Relaxed point defects in Ba2HfPbO6 (R-3)

Each is one defect in a periodic cell, named by the atoms that it adds and removes. Nearby atoms may have rearranged, and its site needn't be the most stable one. Unless it was free, the lattice is the bulk crystal's, which may come from another functional.

One O vacancy (Ba14Hf7O41Pb7), relaxed in r2SCAN:
69
Lattice="5.9817 -6.907 -4.8709 2.9908 8.6338 -4.8709 8.9725 1.7268 4.8709" pbc="T T T"
O 7.651 -0.761 -6.177
O 12.04 1.809 -6.154
O 5.962 1.815 -6.135
O 10.559 -0.835 -5.954
Ba 8.968 1.634 -6.013
O 10.712 4.451 -6.045
O 7.498 4.301 -5.837
Hf 8.997 -1.746 -4.888
Hf 5.972 3.428 -4.862
Hf 11.983 3.434 -4.887
O 7.442 -2.458 -3.856
O 4.377 2.581 -3.801
O 10.413 2.601 -3.823
Ba 8.985 5.141 -3.755
O 7.416 7.771 -3.813
Ba 9.134 -5.221 -3.655
O 10.369 -2.709 -3.672
O 9.013 -0.06 -3.663
Ba 11.972 -0.002 -3.662
O 16.431 2.811 -3.74
Ba 14.866 5.177 -3.67
O 4.254 -2.642 -3.641
Ba 5.977 -0.109 -3.637
O 15.008 -0.061 -3.639
O 7.311 2.475 -3.595
O 13.375 2.461 -3.647
O 12.053 5.02 -3.554
Ba 3.021 5.117 -3.647
O 5.885 5.085 -3.579
O 4.324 7.867 -3.559
Pb 6.009 -3.763 -2.633
Pb 8.974 1.722 -2.454
Pb 5.982 6.908 -2.454
Pb 11.968 6.862 -2.471
Pb 12.006 -3.458 -2.433
Pb 2.978 1.707 -2.422
Pb 14.977 1.747 -2.446
Ba 3.145 -1.845 -1.289
Ba 8.926 -1.779 -1.298
O 5.981 -1.709 -1.299
O 11.918 -1.61 -1.325
Ba 14.982 -1.65 -1.311
O 8.97 3.538 -1.271
O 3.05 3.57 -1.325
O 7.627 6.134 -1.253
O 11.963 8.757 -1.312
O 4.615 0.932 -1.213
O 10.584 1.005 -1.244
Ba 5.989 3.439 -1.229
Ba 11.978 3.427 -1.218
O 13.58 6.163 -1.225
Ba 8.937 8.591 -1.245
O 10.607 -4.374 -1.072
O 13.653 -4.064 -1.104
O 7.557 0.792 -1.089
O 13.52 0.848 -1.073
O 10.569 6.033 -1.066
O 1.531 1.027 -0.917
Hf 6.009 -0.088 -0.055
Hf 11.944 -0.015 -0.019
Hf 8.986 5.181 -0.035
O 10.329 -0.848 1.02
Ba 8.979 1.717 1.115
O 7.434 4.36 1.079
O 7.334 -1.016 1.239
O 10.325 4.228 1.243
O 6.048 1.604 1.289
O 11.866 1.614 1.312
Hf 8.995 1.628 4.764
